Relaxed point defects in Cs4Ga4TeSe7 (P1)

Each is one defect in a periodic cell, named by the atoms that it adds and removes. Nearby atoms may have rearranged, and its site needn't be the most stable one. Unless it was free, the lattice is the bulk crystal's, which may come from another functional.

One Se vacancy (Cs12Ga12Se20Te3, charge +2), relaxed in r2SCAN:
47
Lattice="10.9407 -6.6433 -0.1057 -4.8087 4.2134 -11.4121 0.7051 13.3457 0.0255" pbc="T T T"
Te 2.088 6.19 -10.899
Te -1.388 12.791 -10.893
Te 5.421 -0.512 -10.839
Ga 6.054 10.374 -10.398
Cs 5.851 5.774 -9.994
Cs -1.591 6.08 -10.007
Ga -0.98 10.328 -10.028
Ga 2.396 3.756 -9.949
Cs 2.379 12.729 -9.861
Se 4.322 9.277 -9.252
Se -3.061 9.356 -9.255
Se 0.308 2.829 -9.1
Se 0.37 10.043 -8.024
Se 3.733 3.606 -7.927
Ga -1.759 9.206 -7.22
Ga 1.667 2.655 -7.107
Ga 5.315 9.166 -7.139
Cs 5.635 0.632 -7.041
Cs 1.961 6.735 -6.999
Cs -1.028 13.417 -6.993
Se -1.63 6.97 -6.281
Se 6.192 7.179 -6.339
Se 1.96 0.416 -6.213
Se 8.272 3.745 -5.416
Se 5.094 10.597 -5.343
Se 0.792 3.77 -5.135
Ga 8.558 1.541 -4.43
Ga 1.09 1.545 -4.267
Cs 4.564 3.924 -4.252
Ga 5.377 8.348 -4.311
Cs 1.21 10.569 -4.292
Cs 8.182 -2.653 -4.085
Se 3.262 7.471 -3.603
Se 6.491 0.692 -3.491
Se -0.297 13.993 -3.383
Se 9.961 1.476 -2.461
Se 6.643 8.259 -2.295
Se 2.445 1.459 -2.242
Cs 8.323 4.862 -1.883
Cs 1.072 5.095 -1.574
Ga 7.89 0.635 -1.511
Ga 4.513 7.343 -1.517
Cs 4.45 -1.647 -1.401
Ga 0.363 0.615 -1.445
Se 4.771 5.123 -0.622
Se 8.202 -1.534 -0.472
Se 1.208 11.701 -0.454

One Se vacancy (Cs12Ga12Se20Te3, charge -2), relaxed in r2SCAN:
47
Lattice="10.9407 -6.6433 -0.1057 -4.8087 4.2134 -11.4121 0.7051 13.3457 0.0255" pbc="T T T"
Te 2.065 5.723 -11.076
Te 5.337 -0.433 -10.986
Te -1.484 12.824 -10.924
Ga 2.587 3.064 -10.2
Ga -1.043 10.392 -9.994
Ga 6.439 10.459 -10.047
Cs 5.691 5.9 -9.937
Cs -1.597 5.958 -9.874
Cs 2.342 12.725 -9.829
Se -3.089 9.427 -9.156
Se 4.387 9.476 -9.2
Se 0.107 2.712 -8.927
Se 7.116 -3.052 -8.093
Se 0.348 10.243 -8.017
Se 3.783 3.58 -7.75
Cs 2.217 6.859 -7.259
Cs 5.624 0.387 -7.167
Ga 5.755 9.39 -7.199
Ga 1.653 2.714 -7.149
Ga -1.733 9.337 -7.129
Cs -1.178 13.651 -7.036
Se -1.416 7.133 -6.255
Se 6.096 7.17 -6.298
Se 1.909 0.431 -6.18
Se 8.39 3.887 -5.314
Se 4.92 10.527 -5.232
Se 0.798 3.854 -5.115
Cs 8.035 -2.641 -4.479
Ga 1.038 1.618 -4.293
Ga 8.633 1.626 -4.33
Cs 4.66 3.899 -4.251
Ga 5.226 8.302 -4.343
Cs 1.221 10.636 -4.243
Se 6.526 0.721 -3.746
Se 3.144 7.355 -3.58
Se -0.37 14.045 -3.451
Se 10.127 1.613 -2.48
Se 2.37 1.512 -2.253
Se 6.535 8.222 -2.298
Ga 8.135 -0.075 -1.63
Ga 0.254 0.657 -1.468
Cs 8.384 4.709 -1.506
Cs 0.925 5.046 -1.548
Ga 4.417 7.32 -1.523
Cs 4.577 -1.472 -1.378
Se 4.684 5.116 -0.561
Se 1.241 11.808 -0.481

One Se vacancy (Cs12Ga12Se20Te3, charge -1, atomic moments summing to 0.6 μB), relaxed in r2SCAN:
47
Lattice="10.9407 -6.6433 -0.1057 -4.8087 4.2134 -11.4121 0.7051 13.3457 0.0255" pbc="T T T"
Te 5.397 -0.439 -11.046
Te 1.951 6.239 -10.89
Te -1.5 12.803 -10.867
Ga 2.614 3.628 -10.259
Ga 6.489 10.458 -10.075
Cs 5.711 5.97 -9.948
Ga -1.046 10.381 -9.896
Cs 2.373 12.574 -9.876
Cs -1.625 5.944 -9.791
Se 0.422 2.695 -9.318
Se 4.456 9.468 -9.215
Se -3.083 9.395 -9.046
Se 7.158 -3.051 -8.102
Se 3.85 3.571 -7.929
Se 0.317 10.247 -7.887
Ga 1.745 2.646 -7.313
Cs 5.645 0.361 -7.16
Ga 5.796 9.365 -7.203
Cs 2.258 6.889 -7.126
Cs -1.093 13.764 -7.123
Ga -1.745 9.298 -7.015
Se 1.956 0.407 -6.331
Se 6.144 7.155 -6.273
Se -1.415 7.082 -6.125
Se 0.76 3.779 -5.363
Se 4.894 10.495 -5.256
Se 8.35 3.767 -5.148
Cs 8.032 -2.649 -4.464
Ga 1.059 1.581 -4.43
Cs 4.653 3.826 -4.343
Ga 5.236 8.287 -4.333
Ga 8.543 1.496 -4.238
Cs 1.123 10.465 -4.185
Se 6.413 0.61 -3.642
Se 3.164 7.313 -3.535
Se -0.328 14.014 -3.55
Se 2.378 1.537 -2.384
Se 9.88 1.311 -2.253
Se 6.528 8.255 -2.276
Ga 0.285 0.654 -1.553
Cs 4.353 -1.572 -1.52
Cs 8.436 4.845 -1.541
Cs 1.082 4.995 -1.53
Ga 4.431 7.323 -1.464
Ga 7.725 0.207 -1.361
Se 4.732 5.151 -0.472
Se 1.276 11.815 -0.528

One Te vacancy (Cs12Ga12Se21Te2, charge +2), relaxed in r2SCAN:
47
Lattice="10.9407 -6.6433 -0.1057 -4.8087 4.2134 -11.4121 0.7051 13.3457 0.0255" pbc="T T T"
Te 2.077 6.129 -10.869
Te -1.478 12.747 -10.905
Ga 2.378 3.679 -9.964
Ga -1.07 10.286 -10.043
Cs 5.8 5.707 -9.864
Ga 6.703 9.856 -9.944
Cs 2.356 12.728 -9.929
Cs -1.543 6.05 -9.817
Se 4.502 9.592 -9.299
Se -3.119 9.292 -9.193
Se 0.28 2.764 -9.149
Se 7.227 -2.989 -8.082
Se 0.323 10.12 -8.068
Se 3.704 3.48 -7.936
Ga -1.767 9.255 -7.177
Ga 5.77 9.495 -7.159
Ga 1.59 2.647 -7.125
Cs 2.218 6.903 -7.084
Cs 5.611 0.415 -6.994
Cs -1.19 13.567 -7.049
Se 6.066 7.26 -6.359
Se -1.485 7.064 -6.184
Se 1.84 0.437 -6.142
Se 8.306 3.817 -5.367
Se 0.725 3.856 -5.182
Se 4.941 10.622 -5.235
Cs 1.147 10.444 -4.49
Ga 8.59 1.621 -4.374
Cs 4.648 4.047 -4.356
Ga 5.212 8.355 -4.363
Ga 1.017 1.681 -4.275
Cs 8.03 -2.628 -4.239
Se 3.132 7.416 -3.585
Se 6.511 0.754 -3.475
Se -0.358 13.999 -3.326
Se 9.946 1.556 -2.366
Se 6.541 8.17 -2.353
Se 2.395 1.553 -2.197
Ga 0.546 0.25 -1.753
Cs 8.302 4.854 -1.657
Cs 0.976 5.151 -1.573
Cs 4.501 -1.704 -1.506
Ga 7.896 0.613 -1.492
Ga 4.428 7.29 -1.541
Se 4.65 5.062 -0.636
Se 8.193 -1.593 -0.497
Se 1.414 11.612 -0.498

One Te vacancy (Cs12Ga12Se21Te2, charge -2), relaxed in r2SCAN:
47
Lattice="10.9407 -6.6433 -0.1057 -4.8087 4.2134 -11.4121 0.7051 13.3457 0.0255" pbc="T T T"
Te 1.965 6.055 -10.976
Te -1.329 12.751 -10.852
Cs -1.94 5.63 -10.055
Cs 5.903 6.392 -10.074
Ga 2.41 3.632 -10.043
Ga -0.997 10.283 -9.978
Ga 6.297 11.008 -9.957
Cs 2.571 12.612 -9.845
Se 0.352 2.677 -9.203
Se -3.079 9.317 -9.184
Se 4.264 9.42 -9.074
Se 3.804 3.499 -8.074
Se 0.331 10.182 -7.952
Se 7.199 -3.211 -7.847
Ga 1.713 2.618 -7.182
Ga -1.747 9.25 -7.156
Ga 5.765 9.33 -7.226
Cs 5.648 0.117 -7.115
Cs 2.242 7 -7.124
Cs -1.198 13.656 -7.05
Se 1.967 0.392 -6.308
Se -1.457 7.022 -6.262
Se 5.973 7.051 -6.287
Se 0.861 3.794 -5.269
Se 8.35 3.751 -5.292
Se 4.872 10.449 -5.187
Ga 8.643 1.52 -4.412
Cs 4.633 3.891 -4.356
Cs 8.07 -2.836 -4.334
Ga 1.107 1.531 -4.284
Ga 5.175 8.227 -4.35
Cs 1.259 10.778 -4.035
Se 6.559 0.599 -3.597
Se -0.312 14.007 -3.623
Se 3.085 7.321 -3.484
Se 2.626 1.5 -2.474
Se 9.963 1.424 -2.375
Se 6.537 8.123 -2.329
Cs 4.23 -1.677 -1.571
Ga 7.857 0.528 -1.563
Cs 0.996 4.803 -1.544
Cs 8.65 5.063 -1.541
Ga 4.453 7.232 -1.493
Ga 0.132 1.163 -1.209
Se 8.113 -1.681 -0.604
Se 4.747 5.034 -0.549
Se 1.214 12.057 -0.374

One Te vacancy (Cs12Ga12Se21Te2, charge +1, atomic moments summing to 0.5 μB), relaxed in r2SCAN:
47
Lattice="10.9407 -6.6433 -0.1057 -4.8087 4.2134 -11.4121 0.7051 13.3457 0.0255" pbc="T T T"
Te 2.05 6.086 -10.856
Te -1.4 12.746 -10.934
Ga 6.695 10.216 -10.309
Ga -1.027 10.297 -10.053
Ga 2.381 3.652 -9.9
Cs 5.827 5.902 -9.924
Cs 2.393 12.718 -9.93
Cs -1.573 6.052 -9.844
Se 4.523 9.668 -9.47
Se -3.101 9.346 -9.205
Se 0.303 2.742 -9.038
Se 7.2 -2.934 -8.278
Se 0.328 10.138 -8.044
Se 3.713 3.492 -7.873
Ga 5.801 9.517 -7.382
Ga -1.767 9.271 -7.175
Cs 2.201 6.937 -7.09
Cs 5.628 0.371 -7.039
Ga 1.618 2.625 -7.003
Cs -1.174 13.621 -7.015
Se 6.067 7.281 -6.493
Se -1.499 7.061 -6.211
Se 1.866 0.427 -6.007
Se 4.943 10.597 -5.397
Se 8.3 3.796 -5.343
Se 0.753 3.792 -5.046
Ga 5.219 8.361 -4.49
Ga 8.588 1.588 -4.378
Cs 8.016 -2.683 -4.314
Cs 4.604 3.945 -4.276
Cs 1.173 10.579 -4.348
Ga 0.993 1.596 -4.074
Se 3.147 7.423 -3.643
Se 6.514 0.692 -3.482
Se -0.372 14.007 -3.146
Se 6.541 8.185 -2.459
Se 9.934 1.49 -2.368
Se 2.319 1.494 -2.011
Cs 8.366 4.848 -1.639
Ga 4.455 7.301 -1.605
Cs 4.429 -1.694 -1.527
Ga 7.878 0.567 -1.479
Cs 0.985 5.112 -1.54
Ga 0.378 0.284 -1.304
Se 4.698 5.081 -0.658
Se 1.423 11.317 -0.612
Se 8.143 -1.629 -0.462

One Te vacancy (Cs12Ga12Se21Te2, charge -1, atomic moments summing to 0.6 μB), loosely relaxed in r2SCAN:
47
Lattice="10.9407 -6.6433 -0.1057 -4.8087 4.2134 -11.4121 0.7051 13.3457 0.0255" pbc="T T T"
Te 2.007 6.053 -10.926
Te -1.341 12.731 -10.884
Ga 6.573 10.752 -10.182
Cs 5.886 6.342 -10.066
Ga 2.406 3.624 -9.978
Ga -0.972 10.287 -9.998
Cs -1.771 5.806 -9.925
Cs 2.481 12.685 -9.903
Se 4.425 9.632 -9.257
Se -3.058 9.323 -9.191
Se 0.339 2.706 -9.11
Se 7.236 -3.132 -7.986
Se 3.786 3.49 -7.994
Se 0.352 10.173 -7.963
Ga 5.792 9.428 -7.293
Cs 5.636 0.191 -7.154
Ga -1.737 9.259 -7.156
Ga 1.696 2.626 -7.091
Cs 2.28 7.024 -7.132
Cs -1.195 13.681 -7.001
Se 5.993 7.15 -6.393
Se -1.459 7.036 -6.236
Se 1.947 0.42 -6.146
Se 8.315 3.761 -5.311
Se 4.873 10.497 -5.275
Se 0.837 3.814 -5.171
Cs 8.029 -2.771 -4.406
Ga 8.6 1.537 -4.402
Ga 5.179 8.269 -4.417
Cs 4.576 3.855 -4.261
Ga 1.033 1.578 -4.181
Cs 1.201 10.71 -4.144
Se 6.52 0.61 -3.56
Se 3.106 7.337 -3.543
Se -0.374 14.051 -3.456
Se 9.928 1.421 -2.376
Se 6.54 8.155 -2.401
Se 2.407 1.518 -2.214
Cs 4.241 -1.696 -1.566
Cs 8.566 4.986 -1.571
Ga 7.846 0.51 -1.534
Cs 0.962 4.917 -1.507
Ga 4.47 7.25 -1.543
Ga 0.172 0.703 -1.185
Se 8.09 -1.695 -0.552
Se 4.767 5.05 -0.584
Se 1.292 11.628 -0.551

One Ga vacancy (Cs12Ga11Se21Te3, charge -3), loosely relaxed in r2SCAN:
47
Lattice="10.9407 -6.6433 -0.1057 -4.8087 4.2134 -11.4121 0.7051 13.3457 0.0255" pbc="T T T"
Te 1.895 6.246 -11.253
Te 5.441 -0.565 -10.944
Te -1.621 12.821 -10.864
Cs 5.444 5.393 -9.985
Ga 6.512 10.338 -10.028
Ga -1.053 10.4 -9.994
Cs 2.44 13.157 -9.986
Cs -1.609 5.877 -9.829
Se 4.436 9.379 -9.215
Se -3.034 9.294 -9.143
Se 0.078 2.771 -8.921
Se 0.388 10.257 -8.053
Se 7.135 -3.106 -8.028
Se 3.9 3.442 -7.547
Ga 1.7 2.709 -7.256
Cs 2.261 6.681 -7.335
Ga -1.653 9.298 -7.151
Ga 5.752 9.35 -7.191
Cs 5.592 0.296 -7.095
Cs -1.179 13.689 -7.054
Se 1.838 0.349 -6.252
Se -1.303 7.105 -6.221
Se 6.064 7.145 -6.238
Se 8.395 3.822 -5.334
Se 4.891 10.537 -5.255
Se 0.776 3.788 -5.117
Cs 8.032 -2.783 -4.392
Ga 1.058 1.559 -4.354
Ga 8.681 1.588 -4.374
Ga 5.149 8.326 -4.339
Cs 1.222 10.63 -4.305
Cs 4.697 3.866 -4.095
Se 6.616 0.614 -3.691
Se 3.044 7.398 -3.599
Se -0.338 13.969 -3.441
Se 9.998 1.6 -2.384
Se 2.41 1.419 -2.31
Se 6.407 8.279 -2.268
Cs 0.96 4.965 -1.624
Ga 7.893 0.484 -1.494
Ga 0.32 0.571 -1.477
Cs 8.461 4.996 -1.498
Ga 4.282 7.386 -1.508
Cs 4.644 -1.436 -1.149
Se 8.382 -1.728 -0.912
Se 4.634 5.192 -0.597
Se 1.319 11.728 -0.49

One Ga vacancy (Cs12Ga11Se21Te3, charge -2, atomic moments summing to 0.6 μB), relaxed in r2SCAN:
47
Lattice="10.9407 -6.6433 -0.1057 -4.8087 4.2134 -11.4121 0.7051 13.3457 0.0255" pbc="T T T"
Te 5.393 -0.652 -11.028
Te 1.775 5.674 -10.923
Te -1.525 12.791 -10.857
Ga 6.519 10.268 -10.108
Cs 2.475 13.379 -10.107
Cs 5.553 5.517 -9.927
Ga -1.039 10.38 -9.901
Cs -1.797 6.041 -9.825
Se 4.491 9.237 -9.257
Se 0.435 3.245 -9.146
Se -3.065 9.374 -9.031
Se 7.143 -3.09 -8.101
Se 0.358 10.282 -7.931
Se 4.06 3.584 -7.44
Ga 1.863 2.858 -7.262
Cs 2.265 6.744 -7.163
Ga 5.798 9.282 -7.222
Cs -1.081 13.867 -7.174
Cs 5.562 0.361 -7.058
Ga -1.696 9.355 -7.027
Se 1.816 0.48 -6.452
Se 6.166 7.122 -6.211
Se -1.365 7.152 -6.086
Se 4.872 10.475 -5.312
Se 0.704 3.815 -5.24
Se 8.365 3.858 -5.187
Cs 7.984 -2.763 -4.49
Ga 1.023 1.582 -4.466
Ga 8.601 1.628 -4.256
Ga 5.185 8.283 -4.336
Cs 1.182 10.55 -4.275
Cs 4.703 3.918 -4.029
Se 6.525 0.651 -3.567
Se -0.331 13.929 -3.565
Se 3.094 7.345 -3.535
Se 2.384 1.431 -2.44
Se 6.457 8.201 -2.273
Se 9.853 1.584 -2.196
Cs 0.885 4.96 -1.696
Ga 0.309 0.544 -1.584
Ga 7.856 0.28 -1.472
Ga 4.366 7.286 -1.466
Cs 4.496 -1.537 -1.405
Cs 8.431 4.983 -1.444
Se 8.33 -1.946 -1.044
Se 1.33 11.695 -0.596
Se 4.648 5.092 -0.484

One interstitial Se atom (Cs12Ga12Se22Te3, charge -2), loosely relaxed in r2SCAN:
49
Lattice="10.9407 -6.6433 -0.1057 -4.8087 4.2134 -11.4121 0.7051 13.3457 0.0255" pbc="T T T"
Te 5.266 -0.562 -11.075
Te -1.367 12.907 -10.957
Te 1.702 6.005 -10.764
Cs -1.955 6.243 -10.173
Ga 6.512 10.382 -10.059
Ga 2.41 3.599 -10.025
Ga -1.078 10.46 -10.006
Cs 5.684 6.111 -9.784
Cs 2.33 12.42 -9.825
Se -3.251 9.761 -9.267
Se 0.418 2.457 -9.227
Se 4.476 9.468 -9.078
Se 7.271 -3.191 -8.176
Se 3.826 3.385 -8.045
Se 0.22 10.054 -8.018
Cs 5.301 0.063 -7.27
Ga 1.768 2.406 -7.233
Ga -1.992 9.276 -7.245
Ga 5.945 9.32 -7.157
Cs 1.984 6.841 -7.098
Cs -1.13 13.429 -7.029
Se -2.285 6.998 -6.868
Se 1.899 0.174 -6.253
Se 6.25 7.1 -6.239
Se 1.009 3.66 -5.334
Se 8.522 3.727 -5.248
Se 5.154 10.507 -5.203
Cs 8.406 -2.441 -4.561
Ga 8.917 1.425 -4.45
Ga 1.111 1.473 -4.374
Cs 4.794 3.89 -4.332
Se -0.008 6.929 -4.268
Ga 5.45 8.297 -4.295
Cs 1.173 10.323 -4.002
Se 6.736 0.707 -3.561
Se 3.387 7.318 -3.578
Se -0.31 14.004 -3.528
Se 2.419 1.472 -2.34
Se 6.699 8.346 -2.222
Se 9.748 2.238 -1.723
Cs 4.594 -1.553 -1.555
Ga 0.307 0.594 -1.536
Ga 4.588 7.372 -1.501
Ga 7.884 0.882 -1.439
Cs 8.454 5.32 -1.349
Cs 0.933 5.49 -1.342
Se 8.261 -1.409 -0.629
Se 4.752 5.165 -0.529
Se 1.336 11.783 -0.506

One interstitial Se atom (Cs12Ga12Se22Te3, charge -1, atomic moments summing to 0.6 μB), relaxed in r2SCAN:
49
Lattice="10.9407 -6.6433 -0.1057 -4.8087 4.2134 -11.4121 0.7051 13.3457 0.0255" pbc="T T T"
Te 5.332 -0.533 -11.016
Te -1.345 12.878 -10.934
Te 1.908 6.114 -10.821
Cs -1.787 5.936 -10.176
Ga -1.022 10.422 -10.055
Ga 2.431 3.672 -10.043
Ga 6.517 10.388 -10.042
Cs 2.387 12.548 -9.868
Cs 5.837 6.039 -9.617
Se -3.171 9.585 -9.352
Se 0.376 2.639 -9.251
Se 4.473 9.456 -9.118
Se 7.247 -3.154 -8.125
Se 3.782 3.457 -8.018
Se 0.284 10.117 -8.034
Ga -1.887 9.277 -7.345
Cs 5.409 0.182 -7.191
Ga 1.691 2.547 -7.23
Ga 5.897 9.344 -7.163
Cs -1.117 13.591 -7.08
Cs 1.912 6.883 -6.987
Se -2.041 6.929 -6.884
Se 1.876 0.315 -6.275
Se 6.23 7.133 -6.218
Se 8.406 3.674 -5.374
Se 0.839 3.747 -5.32
Se 5.081 10.531 -5.212
Ga 8.658 1.33 -4.77
Cs 8.219 -2.565 -4.36
Ga 1.052 1.549 -4.369
Cs 4.69 3.952 -4.339
Ga 5.389 8.317 -4.297
Cs 1.133 10.49 -4.114
Se -0.25 7.125 -3.908
Se 3.304 7.384 -3.55
Se 6.703 0.758 -3.491
Se -0.339 14.022 -3.507
Se 2.399 1.523 -2.364
Se 6.694 8.272 -2.26
Cs 4.525 -1.62 -1.578
Se 10.082 1.96 -1.598
Ga 0.298 0.632 -1.519
Ga 4.572 7.353 -1.506
Ga 8.035 0.803 -1.447
Cs 0.983 5.072 -1.4
Cs 8.479 5.088 -1.432
Se 8.215 -1.492 -0.624
Se 4.776 5.134 -0.58
Se 1.354 11.815 -0.508

One interstitial Te atom (Cs12Ga12Se21Te4, charge -2), loosely relaxed in r2SCAN:
49
Lattice="10.9407 -6.6433 -0.1057 -4.8087 4.2134 -11.4121 0.7051 13.3457 0.0255" pbc="T T T"
Te 1.848 6.241 -10.89
Te -1.328 12.826 -10.883
Te 6.009 1.051 -10.31
Ga 2.27 3.805 -9.986
Cs 5.844 6.173 -9.973
Ga 6.639 10.769 -9.928
Cs -1.81 5.641 -9.825
Ga -1.028 10.432 -9.825
Cs 2.62 12.726 -9.791
Se 0.298 2.704 -9.121
Se 4.461 9.458 -9.01
Se -3.097 9.841 -8.712
Se 3.691 3.813 -8.031
Se 0.444 10.323 -7.88
Se 7.402 -3.296 -7.59
Ga 1.729 2.703 -7.179
Cs 2.326 7.173 -7.109
Ga 5.929 9.258 -7.142
Cs -1.185 13.571 -7.137
Cs 5.812 -0.129 -6.86
Ga -1.608 9.505 -6.88
Se 2.259 0.508 -6.339
Se 6.069 6.959 -6.252
Se -1.328 7.236 -6.069
Se 0.755 3.709 -5.219
Se 4.943 10.332 -5.117
Se 8.486 3.939 -4.982
Cs 4.663 3.853 -4.489
Ga 1.183 1.456 -4.397
Ga 5.256 8.099 -4.307
Ga 8.644 1.66 -4.241
Cs 8.099 -3.001 -4.114
Cs 1.278 10.243 -4.101
Se -0.068 13.515 -3.858
Se 6.505 0.763 -3.552
Se 3.178 7.13 -3.513
Se 2.467 1.435 -2.355
Se 6.551 7.949 -2.265
Se 9.885 1.469 -2.171
Cs 0.992 4.985 -1.861
Ga 0.387 0.317 -1.691
Cs 4.309 -1.757 -1.637
Ga 7.699 0.685 -1.465
Ga 4.422 7.156 -1.429
Cs 8.653 4.992 -1.305
Te 9.581 -4.634 -0.88
Se 7.796 -1.518 -0.581
Se 1.46 11.601 -0.611
Se 4.54 5.008 -0.369

One interstitial Cs atom (Cs13Ga12Se21Te3, charge +1), loosely relaxed in r2SCAN:
49
Lattice="10.9407 -6.6433 -0.1057 -4.8087 4.2134 -11.4121 0.7051 13.3457 0.0255" pbc="T T T"
Te 5.343 -0.57 -11.052
Te -1.505 12.869 -10.869
Cs -1.932 6.771 -10.751
Te 1.871 5.906 -10.712
Ga 6.545 10.363 -10.089
Ga 2.569 3.443 -10.013
Cs 2.417 12.176 -9.998
Cs 5.776 5.972 -9.901
Ga -1.083 10.479 -9.895
Se 0.701 2.079 -9.306
Se 4.526 9.33 -9.216
Se -3.144 9.554 -9.01
Se 7.179 -3.119 -8.085
Se 3.925 3.386 -8.007
Cs -0.669 4.893 -8.045
Se 0.285 10.269 -7.897
Ga 1.94 2.277 -7.221
Ga 5.832 9.312 -7.179
Cs 5.763 0.254 -7.085
Cs 2.456 7.29 -7.057
Cs -1.139 13.613 -7.051
Ga -1.799 9.449 -6.999
Se 2.101 0.116 -6.217
Se 6.154 7.108 -6.244
Se -1.388 7.327 -5.899
Se 0.922 3.565 -5.384
Se 4.932 10.472 -5.26
Se 8.224 4.004 -5.211
Ga 1.097 1.359 -4.42
Cs 4.585 3.966 -4.316
Ga 5.254 8.274 -4.328
Cs 7.957 -2.786 -4.191
Ga 8.506 1.847 -4.186
Cs 1.161 10.534 -4.214
Se -0.318 13.931 -3.55
Se 3.148 7.365 -3.523
Se 6.463 0.793 -3.444
Se 2.409 1.385 -2.424
Se 6.523 8.253 -2.275
Se 9.823 1.817 -2.157
Cs 0.858 5.298 -1.734
Cs 4.393 -1.669 -1.469
Ga 0.298 0.554 -1.543
Cs 8.466 5.127 -1.529
Ga 4.411 7.397 -1.462
Ga 7.812 0.672 -1.449
Se 8.299 -1.556 -0.681
Se 4.754 5.232 -0.454
Se 1.317 11.724 -0.534

One interstitial Ga atom (Cs12Ga13Se21Te3, charge +3), loosely relaxed in r2SCAN:
49
Lattice="10.9407 -6.6433 -0.1057 -4.8087 4.2134 -11.4121 0.7051 13.3457 0.0255" pbc="T T T"
Te -1.548 12.8 -10.961
Te 5.247 -0.451 -10.873
Te 2.139 6.138 -10.742
Ga -1.197 10.363 -10.174
Ga 5.29 2.047 -9.999
Ga 2.427 3.682 -10.027
Cs -1.673 5.929 -9.894
Ga 6.525 10.411 -9.869
Cs 2.2 12.347 -9.884
Cs 5.882 6.215 -9.845
Se 0.466 2.528 -9.369
Se -3.376 9.391 -9.265
Se 4.44 9.508 -9.132
Se 4.022 3.115 -8.17
Se -0.038 10.039 -8.104
Se 7.205 -3.125 -7.982
Ga 1.717 2.283 -7.336
Ga -2.015 9.173 -7.093
Ga 5.792 9.329 -7.122
Cs 2.172 7.167 -7.009
Cs -1.278 13.528 -7.006
Cs 5.59 0.029 -6.68
Se 1.876 0.178 -6.259
Se 6.031 7.088 -6.265
Se -1.633 6.996 -6.186
Se 1.106 3.742 -5.553
Se 8.153 3.74 -5.307
Se 4.909 10.477 -5.196
Cs 8.023 -2.759 -4.357
Ga 1.178 1.601 -4.4
Ga 8.61 1.575 -4.311
Ga 5.211 8.255 -4.321
Cs 1.178 10.682 -4.29
Cs 4.682 4.024 -4.245
Se 3.078 7.434 -3.558
Se -0.255 14.236 -3.464
Se 6.657 0.595 -3.241
Se 10.106 1.73 -2.391
Se 2.483 1.611 -2.342
Se 6.519 8.175 -2.291
Cs 1.048 5.077 -1.967
Cs 4.238 -1.754 -1.618
Cs 8.516 5.111 -1.607
Ga 0.396 0.802 -1.528
Ga 4.395 7.305 -1.547
Ga 8.14 0.857 -1.395
Se 4.604 5.062 -0.621
Se 8.616 -1.463 -0.471
Se 1.28 12.023 -0.423

One interstitial Ga atom (Cs12Ga13Se21Te3, charge +2, atomic moments summing to 0.7 μB), relaxed in r2SCAN:
49
Lattice="10.9407 -6.6433 -0.1057 -4.8087 4.2134 -11.4121 0.7051 13.3457 0.0255" pbc="T T T"
Te 5.258 -0.525 -10.929
Te -1.481 12.779 -10.898
Te 2.021 6.137 -10.817
Ga 5.26 2.179 -10.21
Ga 2.28 3.679 -10.057
Ga -1.101 10.342 -10.04
Cs -1.728 5.938 -9.873
Cs 5.857 6.184 -9.904
Ga 6.511 10.354 -9.927
Cs 2.275 12.476 -9.883
Se 0.313 2.616 -9.234
Se -3.187 9.375 -9.117
Se 4.417 9.494 -9.139
Se 3.918 3.172 -8.255
Se 7.194 -3.173 -8.019
Se 0.226 10.103 -8.03
Ga 1.695 2.382 -7.279
Ga -1.802 9.254 -7.056
Ga 5.782 9.325 -7.136
Cs 2.225 7.095 -7.014
Cs -1.256 13.523 -7.005
Cs 5.622 0.049 -6.863
Se 6.041 7.092 -6.26
Se 1.926 0.243 -6.248
Se -1.513 7.045 -6.146
Se 1.071 3.766 -5.425
Se 8.334 3.824 -5.251
Se 4.939 10.493 -5.202
Cs 8.047 -2.73 -4.384
Ga 1.176 1.585 -4.364
Ga 8.609 1.608 -4.321
Cs 4.745 4.017 -4.275
Ga 5.224 8.27 -4.312
Cs 1.197 10.638 -4.252
Se 3.106 7.427 -3.525
Se -0.262 14.178 -3.479
Se 6.529 0.72 -3.429
Se 2.472 1.557 -2.311
Se 9.996 1.575 -2.325
Se 6.542 8.168 -2.292
Cs 1.103 5.069 -1.855
Cs 4.263 -1.757 -1.611
Cs 8.499 5.09 -1.586
Ga 0.369 0.731 -1.519
Ga 7.916 0.75 -1.48
Ga 4.428 7.298 -1.503
Se 8.141 -1.565 -0.622
Se 4.663 5.077 -0.567
Se 1.275 11.917 -0.462

Se in place of one Cs atom (Cs11Ga12Se22Te3, charge +1), loosely relaxed in r2SCAN:
48
Lattice="10.9407 -6.6433 -0.1057 -4.8087 4.2134 -11.4121 0.7051 13.3457 0.0255" pbc="T T T"
Te 2.443 6.188 -10.874
Te 5.53 -0.32 -10.779
Te -1.497 12.538 -10.84
Cs -1.245 5.95 -10.528
Ga 2.467 3.7 -9.989
Ga -1.009 10.097 -10.022
Ga 6.408 10.5 -9.948
Cs 2.499 12.794 -9.76
Cs 5.915 5.977 -9.552
Se 0.305 2.88 -9.21
Se -3.214 9.233 -9.176
Se 4.385 9.606 -9.058
Se 7.206 -0.039 -8.452
Se 3.734 3.424 -7.962
Se 0.267 9.986 -7.964
Se 7.074 -2.599 -7.933
Ga 1.587 2.656 -7.16
Ga -1.869 9.274 -7.148
Cs 2.147 6.826 -7.035
Ga 5.662 9.725 -7.013
Cs -1.126 13.621 -7.034
Se -1.89 6.935 -6.395
Se 1.741 0.424 -6.228
Se 6.308 7.524 -6.238
Se 8.21 3.782 -5.353
Se 0.663 3.821 -5.232
Se 4.782 10.635 -4.999
Ga 8.287 1.516 -4.47
Cs 4.532 3.677 -4.458
Ga 0.915 1.6 -4.31
Cs 7.893 -2.695 -4.234
Ga 5.221 8.37 -4.249
Cs 1.149 10.619 -4.159
Se 3.197 7.225 -3.581
Se 6.328 0.654 -3.428
Se -0.411 14.139 -3.209
Se 9.906 1.327 -2.696
Se 2.414 1.411 -2.408
Se 6.518 8.137 -2.205
Cs 8.439 4.902 -1.653
Ga 7.889 0.559 -1.577
Cs 0.942 5.009 -1.631
Ga 4.438 7.146 -1.507
Cs 4.337 -1.847 -1.427
Ga 0.399 0.669 -1.359
Se 8.109 -1.622 -0.568
Se 4.725 4.919 -0.61
Se 1.267 11.83 -0.308
